Relaxed point defects in Tm3CuGeS7 (P63)

Each is one defect in a periodic cell, named by the atoms that it adds and removes. Nearby atoms may have rearranged, and its site needn't be the most stable one. Unless it was free, the lattice is the bulk crystal's, which may come from another functional.

One S vacancy (Cu4Ge4S27Tm12, charge +2), relaxed in r2SCAN:
47
Lattice="9.6529 0 0 4.8264 8.3596 0 0 0 11.8003" pbc="T T T"
S 7.678 0.872 0.319
S 1.781 1.316 0.406
S 5.105 6.14 0.47
Cu 4.842 8.32 0.591
S 9.908 7.598 1.447
S 11.298 4.404 1.518
S 4.795 2.826 1.758
Ge 10.568 6.018 2.812
Tm 6.782 1.279 2.872
Tm 2.424 1.789 3.009
Tm 5.006 5.334 3.093
S 9.367 2.182 3.236
S 6.785 7.343 3.25
Cu 9.647 0.002 3.383
S 12.534 7.101 3.52
S 4.599 0.754 4.45
S 6.659 3.598 4.429
S 3.152 3.924 4.54
S 9.655 5.577 4.745
Ge 4.832 2.746 5.417
Tm 9.268 2.97 5.881
Tm 7.569 7.144 5.873
S 1.772 1.265 6.206
S 5.001 6.171 6.201
Tm 11.968 6.586 6.183
S 7.625 0.927 6.319
Cu 9.625 0.002 6.375
S 7.761 4.748 7.41
S 11.18 4.342 7.483
S 9.772 7.573 7.515
S 4.833 2.759 7.626
Ge 9.559 5.549 8.44
Tm 2.449 1.813 8.778
Tm 5.242 5.316 8.779
Tm 6.877 1.234 8.889
S 12.666 7.045 9.107
S 9.46 2.138 9.212
S 6.812 7.454 9.195
Cu 4.8 8.305 9.397
S 3.243 3.997 10.325
S 4.585 0.817 10.388
S 6.704 3.619 10.486
S 9.582 5.536 10.672
Ge 4.82 2.816 11.349
Tm 12.097 6.493 11.619
Tm 9.348 2.897 11.715
Tm 7.586 7.3 11.724

One S vacancy (Cu4Ge4S27Tm12, charge -2), loosely relaxed in r2SCAN:
47
Lattice="9.6529 0 0 4.8264 8.3596 0 0 0 11.8003" pbc="T T T"
Tm 7.663 7.218 0.05
Tm 9.453 2.986 0.165
Tm 11.902 6.544 0.169
S 7.694 0.934 0.413
S 1.817 1.265 0.434
S 5.12 6.128 0.462
Cu 4.842 8.31 0.575
S 9.856 7.614 1.619
S 4.849 2.833 1.704
S 11.34 4.375 1.658
Ge 9.318 5.408 2.304
Tm 6.837 1.217 2.924
Tm 2.46 1.817 2.976
Tm 5.025 5.412 3.027
S 9.438 2.211 3.257
S 12.649 7.129 3.344
S 6.813 7.394 3.317
Cu 9.652 0.016 3.438
S 4.629 0.818 4.41
S 6.672 3.638 4.369
S 3.222 3.948 4.44
S 9.66 5.605 4.644
Ge 4.865 2.796 5.391
Tm 9.328 3.144 5.86
Tm 11.908 6.558 5.902
Tm 7.697 7.039 5.924
S 1.843 1.212 6.189
S 4.956 6.172 6.238
S 7.7 0.993 6.253
Cu 0.01 0.011 6.403
S 11.341 4.306 7.246
S 9.897 7.646 7.318
S 7.788 4.743 7.374
S 4.867 2.793 7.605
Ge 9.74 5.556 8.537
Tm 2.443 1.852 8.71
Tm 6.898 1.209 8.807
Tm 5.221 5.351 8.782
S 6.83 7.45 9.227
S 9.499 2.195 9.318
S 12.637 7.094 9.354
Cu 4.817 8.342 9.449
S 4.589 0.797 10.307
S 3.219 3.996 10.301
S 6.676 3.587 10.395
S 9.477 5.485 11.142
Ge 4.809 2.791 11.284

One S vacancy (Cu4Ge4S27Tm12, charge +1, atomic moments summing to 0.7 μB), loosely relaxed in r2SCAN:
47
Lattice="9.6529 0 0 4.8264 8.3596 0 0 0 11.8003" pbc="T T T"
S 7.686 0.869 0.327
S 1.797 1.26 0.359
S 5.114 6.122 0.474
Cu 4.839 8.3 0.59
S 11.299 4.29 1.37
S 9.912 7.535 1.444
S 4.825 2.834 1.75
Ge 10.602 5.895 2.848
Tm 6.8 1.247 2.872
Tm 2.428 1.831 2.934
Tm 5.008 5.394 3.094
S 9.385 2.239 3.234
S 6.802 7.378 3.25
Cu 9.678 0.062 3.429
S 12.621 7.162 3.517
S 4.579 0.776 4.428
S 6.639 3.607 4.419
S 3.123 3.957 4.505
S 9.559 5.584 4.858
Ge 4.804 2.766 5.392
Tm 9.272 3.009 5.891
Tm 7.551 7.129 5.896
Tm 11.933 6.603 6.142
S 1.765 1.266 6.234
S 4.98 6.172 6.225
S 7.615 0.947 6.322
Cu 9.611 0.011 6.389
S 11.186 4.352 7.492
S 7.732 4.731 7.455
S 9.76 7.587 7.521
S 4.813 2.765 7.608
Ge 9.551 5.553 8.43
Tm 2.452 1.801 8.79
Tm 5.24 5.322 8.785
Tm 6.881 1.243 8.888
S 12.65 7.056 9.128
S 9.465 2.138 9.209
S 6.81 7.448 9.221
Cu 4.796 8.302 9.409
S 3.262 3.998 10.299
S 4.596 0.822 10.37
S 6.709 3.615 10.475
S 9.582 5.529 10.657
Ge 4.829 2.814 11.344
Tm 12.072 6.472 11.649
Tm 9.383 2.888 11.722
Tm 7.621 7.257 11.769

One Tm vacancy (Cu4Ge4S28Tm11, charge -3), relaxed in r2SCAN:
47
Lattice="9.6529 0 0 4.8264 8.3596 0 0 0 11.8003" pbc="T T T"
Tm 11.997 6.559 0.042
Tm 7.601 7.054 0.045
S 7.593 0.821 0.301
S 1.928 1.147 0.4
S 5.005 6.21 0.381
Cu 9.652 0.103 0.496
S 11.352 4.397 1.601
S 7.734 4.732 1.581
S 9.846 7.481 1.556
S 4.83 2.784 1.712
Ge 9.623 5.445 2.462
Tm 6.964 1.261 2.82
Tm 2.407 1.847 2.858
Tm 5.248 5.365 2.915
S 12.69 7.132 3.372
S 6.826 7.459 3.384
S 9.478 2.193 3.475
Cu 0.012 0.01 3.579
S 4.642 0.817 4.393
S 3.26 3.994 4.45
S 6.688 3.591 4.514
S 9.652 5.545 4.706
Ge 4.838 2.775 5.428
Tm 12.028 6.579 5.893
Tm 7.616 7.129 5.91
Tm 9.319 2.947 6.081
S 7.646 0.877 6.316
S 1.874 1.248 6.341
S 5.022 6.177 6.31
Cu 0.032 0.015 6.483
S 11.278 4.427 7.437
S 9.874 7.593 7.388
S 7.816 4.815 7.468
S 4.813 2.769 7.642
Ge 9.664 5.629 8.436
Tm 6.913 1.232 8.927
Tm 2.365 1.817 8.939
Tm 5.153 5.352 8.896
S 9.411 2.184 9.009
S 12.675 7.078 9.238
S 6.802 7.438 9.247
Cu 9.636 0.018 9.319
S 4.6 0.81 10.349
S 6.638 3.624 10.356
S 3.178 3.99 10.379
S 9.671 5.628 10.601
Ge 4.824 2.807 11.295

One Tm vacancy (Cu4Ge4S28Tm11, charge -2, atomic moments summing to 0.8 μB), relaxed in r2SCAN:
47
Lattice="9.6529 0 0 4.8264 8.3596 0 0 0 11.8003" pbc="T T T"
Tm 7.676 7.044 -0.001
S 7.587 0.864 0.314
S 1.877 1.095 0.431
S 5.033 6.26 0.391
Cu 9.572 0.109 0.555
S 9.902 7.498 1.538
S 11.365 4.38 1.605
S 7.753 4.765 1.574
S 4.818 2.794 1.719
Ge 9.648 5.457 2.465
Tm 6.942 1.258 2.894
Tm 2.405 1.852 2.928
Tm 5.258 5.377 2.963
S 12.71 7.13 3.369
S 6.834 7.473 3.384
S 9.465 2.198 3.456
Cu 0.02 0.021 3.636
S 4.632 0.814 4.409
S 6.692 3.589 4.518
S 3.26 4.002 4.46
S 9.66 5.554 4.701
Ge 4.837 2.779 5.431
Tm 12.034 6.567 5.889
Tm 7.622 7.139 5.917
Tm 9.307 2.952 6.068
S 7.639 0.872 6.285
S 1.864 1.26 6.31
S 5.032 6.177 6.295
Cu 0.027 0.015 6.472
S 11.279 4.415 7.435
S 9.889 7.594 7.393
S 7.816 4.819 7.464
S 4.809 2.771 7.643
Ge 9.669 5.624 8.422
Tm 6.889 1.218 8.886
Tm 2.345 1.847 8.895
Tm 5.175 5.346 8.869
S 9.39 2.171 8.996
S 12.678 7.071 9.241
S 6.81 7.45 9.226
Cu 9.637 0.007 9.278
S 4.561 0.814 10.358
S 6.64 3.607 10.361
S 3.186 4.007 10.397
S 9.671 5.581 10.588
Ge 4.826 2.808 11.304
Tm 11.972 6.464 11.796

One Ge vacancy (Cu4Ge3S28Tm12, charge -4), loosely relaxed in r2SCAN:
47
Lattice="9.6529 0 0 4.8264 8.3596 0 0 0 11.8003" pbc="T T T"
S 7.696 0.977 0.34
S 1.861 1.207 0.314
Tm 9.313 3.151 0.284
S 4.945 6.177 0.334
Tm 11.888 6.511 0.282
Tm 7.722 7.036 0.319
Cu 0.018 0.014 0.5
S 11.339 4.3 1.53
S 9.906 7.685 1.543
S 7.693 4.727 1.568
S 4.822 2.78 1.69
Tm 6.763 1.106 2.799
Tm 2.401 1.966 2.776
Tm 5.318 5.3 2.791
S 9.419 2.163 3.272
S 12.688 7.061 3.298
S 6.833 7.47 3.252
Cu 4.821 8.339 3.443
S 4.561 0.8 4.424
S 3.259 4.001 4.429
S 6.675 3.541 4.459
S 9.644 5.568 4.726
Ge 4.824 2.771 5.419
Tm 9.32 3.134 5.801
Tm 11.881 6.513 5.789
Tm 7.697 7.042 5.79
S 7.668 0.934 6.312
S 1.831 1.249 6.339
S 4.995 6.186 6.316
Cu 0.012 0.021 6.481
S 11.257 4.369 7.462
S 7.788 4.77 7.485
S 9.86 7.59 7.456
S 4.814 2.773 7.626
Ge 9.646 5.587 8.413
Tm 6.935 1.222 8.884
Tm 2.422 1.743 8.914
Tm 5.159 5.405 8.893
S 9.473 2.184 9.344
S 12.635 7.096 9.366
S 6.823 7.419 9.359
Cu 14.465 8.339 9.451
S 4.653 0.8 10.302
S 6.655 3.605 10.328
S 3.237 3.947 10.296
S 9.651 5.574 10.636
Ge 4.839 2.776 11.283

One Ge vacancy (Cu4Ge3S28Tm12, charge -3, atomic moments summing to 0.7 μB), relaxed in r2SCAN:
47
Lattice="9.6529 0 0 4.8264 8.3596 0 0 0 11.8003" pbc="T T T"
Tm 9.36 3.102 0.224
Tm 11.906 6.501 0.245
Tm 7.743 7.106 0.236
S 1.823 1.217 0.328
S 7.693 0.923 0.368
S 4.977 6.136 0.362
Cu 4.842 8.319 0.495
S 11.289 4.308 1.539
S 7.722 4.778 1.521
S 9.904 7.676 1.532
S 4.841 2.806 1.705
Tm 2.4 1.964 2.812
Tm 6.777 1.106 2.854
Tm 5.257 5.339 2.878
S 6.835 7.469 3.245
S 9.401 2.166 3.254
S 12.692 7.059 3.307
Cu 4.829 8.344 3.444
S 4.557 0.803 4.432
S 3.242 3.998 4.449
S 6.666 3.549 4.46
S 9.641 5.573 4.713
Ge 4.819 2.773 5.432
Tm 9.316 3.141 5.805
Tm 11.878 6.507 5.806
Tm 7.704 7.048 5.799
S 7.665 0.935 6.293
S 1.823 1.255 6.317
S 5.002 6.187 6.296
Cu 9.661 0.021 6.474
S 11.256 4.364 7.464
S 7.787 4.769 7.488
S 9.865 7.593 7.465
S 4.821 2.776 7.639
Ge 9.647 5.586 8.408
Tm 6.931 1.211 8.867
Tm 2.423 1.754 8.882
Tm 5.168 5.397 8.871
S 9.466 2.176 9.339
S 6.826 7.422 9.349
S 12.648 7.09 9.362
Cu 4.818 8.335 9.448
S 4.637 0.804 10.319
S 3.234 3.954 10.307
S 6.667 3.597 10.365
S 9.659 5.568 10.628
Ge 4.831 2.783 11.295

One interstitial S atom (Cu4Ge4S29Tm12, charge -2), loosely relaxed in r2SCAN:
49
Lattice="9.6529 0 0 4.8264 8.3596 0 0 0 11.8003" pbc="T T T"
Tm 12.091 6.366 0.087
Cu 14.29 8.35 0.189
S 5.125 6.234 0.448
S 7.518 0.953 0.496
S 2.753 1.106 0.938
S 11.194 4.187 1.513
S 9.943 7.439 1.494
S 7.747 4.786 1.573
S 4.918 2.886 2.3
Ge 9.663 5.481 2.478
Tm 6.924 1.307 3.139
Tm 5.242 5.352 3.111
S 12.705 7.075 3.321
Tm 2.527 1.82 3.431
S 9.497 2.147 3.447
S 6.878 7.419 3.555
Cu 4.867 8.317 3.559
S 4.702 0.751 4.662
S 6.81 3.653 4.695
S 3.254 4.068 4.673
S 9.684 5.548 4.7
Ge 4.923 2.815 5.496
Tm 12.066 6.506 5.874
Tm 9.315 2.964 6.023
Tm 7.608 7.085 6.083
S 7.661 0.855 6.246
S 1.846 1.27 6.278
S 5.024 6.157 6.35
Cu 4.859 8.354 6.438
S 11.334 4.363 7.424
S 9.968 7.483 7.372
S 7.885 4.735 7.453
S 4.857 2.794 7.691
Ge 9.721 5.53 8.396
Tm 6.79 1.167 8.834
Tm 2.495 1.89 8.861
S 9.372 2.157 8.994
Tm 5.122 5.272 8.954
S 6.819 7.343 9.023
Cu 4.833 8.328 9.242
S 12.664 7.091 9.347
S 4.528 0.604 10.101
S 6.696 3.57 10.287
S 3.256 3.979 10.412
S 9.711 5.534 10.607
S 1.333 1.423 11.293
Ge 4.837 2.536 11.577
Tm 8.943 3.09 11.644
Tm 7.707 7.1 11.618

One interstitial S atom (Cu4Ge4S29Tm12, charge -1, atomic moments summing to 0.7 μB), loosely relaxed in r2SCAN:
49
Lattice="9.6529 0 0 4.8264 8.3596 0 0 0 11.8003" pbc="T T T"
Tm 12.083 6.405 0.116
Cu 14.319 8.329 0.2
S 5.134 6.211 0.421
S 7.542 0.914 0.468
S 2.772 1.167 0.935
S 11.196 4.195 1.526
S 9.94 7.454 1.529
S 7.767 4.802 1.588
S 4.99 2.881 2.085
Ge 9.676 5.49 2.505
Tm 6.925 1.248 3.092
Tm 5.278 5.361 3.055
S 12.711 7.045 3.314
Tm 2.472 1.82 3.434
S 9.47 2.13 3.424
S 6.877 7.423 3.538
Cu 4.861 8.302 3.556
S 4.694 0.772 4.618
S 6.788 3.628 4.642
S 3.301 4.055 4.614
S 9.682 5.537 4.723
Ge 4.927 2.804 5.51
Tm 12.067 6.5 5.881
Tm 9.284 2.962 6.013
Tm 7.596 7.082 6.082
S 7.651 0.843 6.245
S 1.831 1.275 6.266
S 5.026 6.158 6.357
Cu 4.85 8.352 6.439
S 11.316 4.354 7.44
S 9.954 7.501 7.404
S 7.852 4.729 7.491
S 4.854 2.784 7.702
Ge 9.704 5.536 8.408
Tm 6.817 1.141 8.837
Tm 2.465 1.872 8.845
Tm 5.159 5.307 8.949
S 9.348 2.158 9.016
S 6.85 7.382 9.043
Cu 4.841 8.328 9.243
S 12.685 7.067 9.35
S 4.57 0.67 10.203
S 6.636 3.53 10.377
S 3.26 3.974 10.43
S 9.701 5.541 10.616
S 1.334 1.413 11.3
Ge 4.782 2.606 11.527
Tm 8.964 3.082 11.684
Tm 7.702 7.118 11.682

One interstitial Tm atom (Cu4Ge4S28Tm13, charge +3), loosely relaxed in r2SCAN:
49
Lattice="9.6529 0 0 4.8264 8.3596 0 0 0 11.8003" pbc="T T T"
S 7.737 0.941 0.361
S 1.785 1.253 0.456
S 5.091 6.177 0.499
S 9.901 7.545 1.502
S 11.251 4.33 1.589
S 7.817 4.775 1.569
S 4.751 2.884 1.742
Tm 0.059 0.016 1.961
Ge 9.652 5.567 2.54
Tm 6.567 1.264 2.766
Tm 2.58 1.859 3.103
Tm 5.367 5.246 3.17
S 9.548 2.199 3.403
S 12.706 7.095 3.364
S 6.857 7.48 3.373
Cu 8.621 0.516 4.478
S 4.673 0.728 4.527
S 6.79 3.431 4.519
S 3.329 3.981 4.539
S 9.717 5.573 4.736
Ge 4.917 2.73 5.495
Tm 12.079 6.541 5.937
Tm 7.729 7.158 5.948
Tm 9.413 3.026 6.03
S 1.936 1.32 6.243
S 5.123 6.125 6.178
S 7.83 0.864 6.488
Cu 5.063 8.3 6.483
S 7.87 4.792 7.445
S 11.371 4.417 7.464
S 9.977 7.604 7.464
S 4.921 2.757 7.686
Ge 9.717 5.6 8.366
Tm 2.524 1.857 8.811
Tm 5.26 5.334 8.762
Cu 0.092 0.098 8.91
Tm 6.901 1.235 8.975
S 9.505 2.266 9.179
S 6.873 7.47 9.151
S 12.783 7.102 9.309
S 4.614 0.806 10.428
S 6.699 3.625 10.426
S 3.249 4.022 10.362
S 9.651 5.591 10.575
Cu 14.083 7.953 11.109
Ge 4.832 2.821 11.329
Tm 9.337 3.106 11.732
Tm 7.673 7.141 11.744
Tm 11.927 6.354 11.795

One interstitial Cu atom (Cu5Ge4S28Tm12, charge +1), loosely relaxed in r2SCAN:
49
Lattice="9.6529 0 0 4.8264 8.3596 0 0 0 11.8003" pbc="T T T"
Tm 7.441 6.853 0.015
S 7.657 0.906 0.356
S 1.785 1.169 0.469
S 4.943 6.105 0.478
Cu 14.444 8.302 0.631
Cu 3.993 0.877 0.752
S 11.258 4.341 1.509
S 9.927 7.46 1.486
S 7.791 4.647 1.597
S 4.846 2.783 1.712
Ge 9.63 5.483 2.508
Tm 6.911 1.225 2.954
Tm 2.375 1.814 3.08
Tm 5.134 5.391 3.086
S 6.835 7.425 3.312
S 9.427 2.161 3.354
S 12.652 7.102 3.386
Cu 4.827 8.331 3.53
S 4.624 0.788 4.435
S 6.674 3.586 4.497
S 3.21 3.98 4.508
S 9.668 5.564 4.703
Ge 4.838 2.77 5.43
Tm 9.284 3.013 5.916
Tm 12.024 6.591 5.939
Tm 7.62 7.147 5.874
S 5.038 6.196 6.206
S 7.667 0.929 6.294
S 1.823 1.28 6.251
Cu 0.019 0.023 6.441
S 11.242 4.397 7.421
S 7.793 4.788 7.423
S 9.848 7.596 7.422
S 4.837 2.784 7.635
Ge 9.629 5.601 8.379
Tm 5.195 5.399 8.746
Tm 6.949 1.265 8.847
Tm 2.456 1.831 8.794
S 9.487 2.188 9.233
S 12.684 7.115 9.192
S 6.834 7.456 9.259
Cu 4.839 8.356 9.435
S 4.659 0.924 10.308
S 3.208 4.038 10.32
S 6.743 3.738 10.37
S 9.645 5.581 10.59
Ge 4.886 2.97 11.264
Tm 12.024 6.515 11.732
Tm 9.325 2.982 11.799

One interstitial Ge atom (Cu4Ge5S28Tm12, charge +4), loosely relaxed in r2SCAN:
49
Lattice="9.6529 0 0 4.8264 8.3596 0 0 0 11.8003" pbc="T T T"
Tm 11.939 6.457 0.147
S 7.501 1.029 0.296
S 1.761 1.147 0.472
S 5.108 6.336 0.641
S 9.822 7.559 1.533
S 11.178 4.288 1.578
S 7.757 4.808 1.564
S 4.8 2.827 1.78
Ge 5.251 8.342 1.899
Ge 9.606 5.562 2.533
Tm 6.745 1.172 2.877
Tm 2.584 1.942 3.126
S 9.417 1.945 3.144
Tm 5.31 5.228 3.171
S 12.601 6.993 3.221
S 6.843 7.529 3.364
Cu 14.261 8.143 4.176
S 4.648 0.734 4.53
S 6.814 3.455 4.52
S 3.346 3.991 4.569
S 9.617 5.531 4.731
Ge 4.953 2.72 5.496
Tm 12.012 6.568 5.827
Tm 9.292 2.988 6.052
S 5.106 6.204 6.131
Tm 7.72 7.233 6.109
S 1.852 1.369 6.187
S 7.738 0.855 6.359
Cu 0.115 0.017 6.568
S 11.391 4.448 7.43
S 7.879 4.8 7.484
S 10.036 7.602 7.492
S 4.934 2.788 7.682
Ge 9.753 5.596 8.381
Tm 2.503 1.985 8.743
Tm 5.208 5.363 8.722
Tm 6.903 1.222 8.97
S 6.923 7.486 9.018
Cu 0.151 0.115 9.123
S 9.481 2.287 9.163
S 12.877 7.173 9.494
S 4.52 0.869 10.387
S 6.65 3.73 10.435
S 3.231 4.07 10.439
S 9.74 5.58 10.587
Ge 4.819 2.848 11.361
Cu 14.113 8.301 11.463
Tm 7.771 7.082 11.6
Tm 9.183 3.132 11.754

One interstitial Ge atom (Cu4Ge5S28Tm12, charge +2), loosely relaxed in r2SCAN:
49
Lattice="9.6529 0 0 4.8264 8.3596 0 0 0 11.8003" pbc="T T T"
Tm 12.077 6.657 0.033
S 7.703 0.967 0.321
S 5.037 6.207 0.36
Cu 0.076 0.071 0.499
S 2.035 1.156 0.786
Ge 10.261 2.841 1.295
S 7.856 4.808 1.523
S 9.872 7.654 1.531
S 4.819 2.775 1.802
S 11.527 4.646 1.862
Ge 9.641 5.714 2.546
Tm 6.923 1.251 2.939
Tm 5.17 5.335 2.971
S 12.722 7.152 3.319
Tm 2.698 1.538 3.363
S 9.608 2.171 3.41
S 6.864 7.318 3.47
Cu 4.909 8.326 3.524
S 6.765 3.625 4.499
S 3.3 3.936 4.518
S 4.847 0.729 4.599
S 9.643 5.599 4.746
Ge 4.944 2.799 5.459
Tm 12.009 6.628 5.856
Tm 9.299 3.05 6.043
Tm 7.529 7.047 6.035
S 7.685 0.924 6.21
S 1.858 1.261 6.19
S 4.967 6.181 6.3
Cu 0.031 0.025 6.384
S 11.309 4.444 7.414
S 9.845 7.619 7.421
S 4.802 2.815 7.649
S 7.817 4.78 7.561
Ge 9.699 5.634 8.385
Tm 6.71 1.142 8.73
Tm 2.428 1.802 8.731
S 9.364 2.161 8.897
Tm 4.949 5.436 8.854
S 6.723 7.457 9.22
S 12.592 7.126 9.272
Cu 9.572 0.041 9.433
S 6.251 3.589 10.299
S 4.473 0.745 10.374
S 2.946 3.906 10.445
S 9.697 5.672 10.598
Tm 8.598 3.274 11.085
Ge 4.519 2.699 11.419
Tm 7.623 7.098 11.772

One interstitial Ge atom (Cu4Ge5S28Tm12, charge +3, atomic moments summing to 0.8 μB), loosely relaxed in r2SCAN:
49
Lattice="9.6529 0 0 4.8264 8.3596 0 0 0 11.8003" pbc="T T T"
Tm 11.893 6.375 0.08
S 7.787 0.95 0.52
S 1.786 1.247 0.521
S 5.096 6.292 0.48
Ge 0.103 0.069 1.508
S 11.221 4.322 1.603
S 7.803 4.806 1.582
S 9.914 7.572 1.573
S 4.865 2.801 1.845
Ge 9.64 5.586 2.569
Tm 6.884 1.249 3.147
Tm 5.268 5.322 3.147
Tm 2.518 1.846 3.163
S 12.672 7.052 3.368
S 6.903 7.451 3.436
S 9.484 2.2 3.462
Cu 4.841 8.323 3.824
S 4.651 0.79 4.567
S 6.738 3.595 4.603
S 3.274 4.01 4.561
S 9.678 5.579 4.766
Ge 4.877 2.793 5.512
Tm 12.049 6.552 5.922
Tm 9.343 3.034 6.023
Tm 7.672 7.167 6.014
Cu 0.059 0.028 6.31
S 7.688 0.909 6.271
S 1.864 1.317 6.285
S 5.078 6.188 6.25
S 11.334 4.412 7.486
S 7.841 4.796 7.506
S 9.948 7.61 7.473
S 4.859 2.806 7.712
Ge 9.703 5.609 8.385
Cu 0.096 0.06 8.78
Tm 6.862 1.239 8.823
Tm 2.508 1.879 8.84
Tm 5.252 5.341 8.821
S 9.467 2.21 9.206
S 6.878 7.482 9.198
S 12.721 7.102 9.274
S 4.63 0.817 10.458
S 6.712 3.595 10.461
S 3.276 4.016 10.472
S 9.673 5.594 10.598
Cu 13.958 7.991 10.973
Ge 4.874 2.801 11.441
Tm 9.279 3.157 11.758
Tm 7.764 7.144 11.763

One interstitial Ge atom (Cu4Ge5S28Tm12, charge +1, atomic moments summing to 0.6 μB), loosely relaxed in r2SCAN:
49
Lattice="9.6529 0 0 4.8264 8.3596 0 0 0 11.8003" pbc="T T T"
Tm 12.055 6.651 0.036
S 7.706 0.967 0.318
S 5.024 6.215 0.336
Cu 0.083 0.08 0.497
S 2.059 1.144 0.793
Ge 10.315 2.877 1.257
S 7.796 4.786 1.457
S 9.878 7.663 1.491
S 4.821 2.778 1.863
S 11.558 4.662 1.862
Ge 9.601 5.715 2.568
Tm 6.923 1.273 2.928
Tm 5.165 5.318 2.941
S 12.729 7.172 3.331
Tm 2.72 1.538 3.364
S 9.629 2.192 3.383
S 6.873 7.303 3.484
Cu 4.927 8.339 3.511
S 6.782 3.645 4.497
S 3.306 3.94 4.517
S 4.866 0.721 4.6
S 9.636 5.617 4.835
Ge 4.958 2.803 5.449
Tm 11.991 6.646 5.864
Tm 9.321 3.071 6.04
Tm 7.531 7.016 6.061
S 7.693 0.942 6.223
S 1.869 1.253 6.185
S 4.953 6.181 6.327
Cu 0.035 0.029 6.388
S 11.339 4.437 7.412
S 9.845 7.621 7.432
S 4.802 2.819 7.647
S 7.826 4.755 7.578
Ge 9.716 5.621 8.382
Tm 6.698 1.161 8.744
Tm 2.432 1.802 8.727
S 9.38 2.169 8.915
Tm 4.908 5.416 8.88
S 6.713 7.433 9.203
S 12.58 7.14 9.277
Cu 9.573 0.041 9.418
S 4.455 0.722 10.32
S 6.221 3.559 10.279
S 2.919 3.902 10.436
S 9.698 5.661 10.605
Tm 8.555 3.288 11.103
Ge 4.487 2.666 11.439
Tm 7.642 7.087 11.749

S in place of one Tm atom (Cu4Ge4S29Tm11, charge +1), loosely relaxed in r2SCAN:
48
Lattice="9.6529 0 0 4.8264 8.3596 0 0 0 11.8003" pbc="T T T"
S 7.549 0.913 0.385
S 2.081 1.062 0.357
S 5.018 6.385 0.431
Cu 9.694 0.24 0.564
S 9.993 7.552 1.465
S 11.373 4.36 1.587
S 7.783 4.812 1.603
S 4.857 2.829 1.745
Ge 9.701 5.525 2.442
Tm 2.451 1.869 2.914
Tm 5.202 5.45 3.019
Tm 6.871 1.27 3.129
S 9.449 2.209 3.287
S 12.686 7.164 3.405
S 6.827 7.52 3.394
Cu 9.662 0.056 3.622
S 4.548 0.831 4.478
S 6.635 3.642 4.534
S 3.184 4.013 4.478
S 9.654 5.634 4.669
Ge 4.772 2.818 5.442
Tm 9.311 3.09 5.791
Tm 12.007 6.529 5.905
Tm 7.561 7.174 5.945
S 7.636 0.99 6.244
S 5.004 6.201 6.246
Cu 9.599 0.034 6.536
S 1.75 1.291 6.461
S 7.811 4.749 7.435
S 9.867 7.595 7.4
S 11.195 4.329 7.454
S 4.749 2.786 7.646
Ge 9.637 5.602 8.396
Tm 6.715 1.197 8.728
Tm 5.171 5.311 8.771
Tm 2.492 1.768 8.982
S 12.629 7.084 9.194
S 6.826 7.41 9.203
Cu 4.805 8.261 9.346
S 9.385 2.069 9.62
S 6.63 3.623 10.324
S 4.639 0.8 10.381
S 3.227 4.01 10.378
S 9.67 5.492 10.566
Ge 4.851 2.827 11.335
S 9.068 2.266 11.669
Tm 11.992 6.318 11.728
Tm 7.72 6.935 11.759

S in place of one Tm atom (Cu4Ge4S29Tm11, charge -1), loosely relaxed in r2SCAN:
48
Lattice="9.6529 0 0 4.8264 8.3596 0 0 0 11.8003" pbc="T T T"
S 9.339 1.957 0.11
S 5.042 6.134 0.328
S 1.861 1.166 0.497
S 7.611 0.797 0.555
Cu 4.853 8.275 0.696
S 9.925 7.534 1.509
S 11.369 4.374 1.647
S 7.764 4.798 1.561
S 4.819 2.748 1.749
Ge 9.653 5.497 2.459
Tm 5.254 5.379 2.917
Tm 2.396 1.895 3.092
Tm 6.95 1.276 3.187
S 12.732 7.117 3.354
S 6.834 7.489 3.366
S 9.452 2.224 3.492
Cu 0.027 0.032 3.632
S 4.589 0.862 4.478
S 3.257 4.075 4.474
S 6.667 3.681 4.563
S 9.647 5.608 4.69
Ge 4.813 2.855 5.46
Tm 12.038 6.556 5.865
Tm 7.589 7.172 5.912
Tm 9.264 3.036 6.045
S 7.574 0.897 6.116
S 1.838 1.31 6.2
Cu 9.633 0.085 6.439
S 5.009 6.242 6.361
S 11.282 4.454 7.431
S 9.879 7.618 7.388
S 7.785 4.894 7.473
S 4.766 2.832 7.656
Ge 9.661 5.646 8.415
Tm 6.792 1.212 8.713
S 9.317 2.191 8.709
Tm 2.326 1.882 8.774
Tm 5.162 5.388 8.93
Cu 9.591 0.072 9.231
S 12.64 7.142 9.306
S 6.771 7.524 9.253
S 6.643 3.533 10.345
S 4.549 0.797 10.356
S 3.167 3.963 10.393
S 9.655 5.524 10.583
Ge 4.822 2.778 11.324
Tm 11.969 6.362 11.788
Tm 7.709 7.011 11.768

S in place of one Tm atom (Cu4Ge4S29Tm11, charge -3), loosely relaxed in r2SCAN:
48
Lattice="9.6529 0 0 4.8264 8.3596 0 0 0 11.8003" pbc="T T T"
S 5.012 6.291 0.33
S 2.124 1.203 0.427
Cu 0.297 0.066 0.876
S 8.344 1.564 0.929
S 10.015 7.517 1.527
S 11.369 4.396 1.617
S 7.766 4.892 1.572
S 4.939 2.813 1.723
Ge 9.674 5.528 2.472
Tm 2.489 1.906 2.875
Tm 5.281 5.438 2.875
Tm 7.051 1.306 3.188
S 12.778 7.155 3.435
S 6.888 7.522 3.38
Cu 0.089 0.078 3.62
S 9.587 2.282 3.589
S 4.617 0.873 4.438
S 3.288 4.074 4.431
S 6.704 3.685 4.549
S 9.683 5.614 4.716
Ge 4.835 2.856 5.425
Tm 12.097 6.55 5.95
Tm 7.63 7.192 5.913
Tm 9.311 3.007 6.113
S 7.632 0.91 6.159
S 1.874 1.299 6.321
S 5.095 6.222 6.268
Cu 9.682 0.062 6.404
S 11.26 4.405 7.437
S 9.893 7.62 7.37
S 7.814 4.875 7.459
S 4.789 2.831 7.621
Ge 9.669 5.657 8.413
Tm 6.831 1.233 8.798
Tm 2.284 1.9 8.892
Tm 5.198 5.381 8.864
S 9.327 2.178 8.953
S 12.688 6.995 8.995
Cu 9.586 0.008 9.153
S 6.785 7.494 9.223
S 4.449 0.854 10.193
S 6.631 3.631 10.316
S 3.22 4.01 10.377
S 9.653 5.568 10.57
Ge 4.863 2.758 11.294
S 7.076 0.653 11.41
Tm 12.006 6.353 11.689
Tm 7.717 7.144 11.795
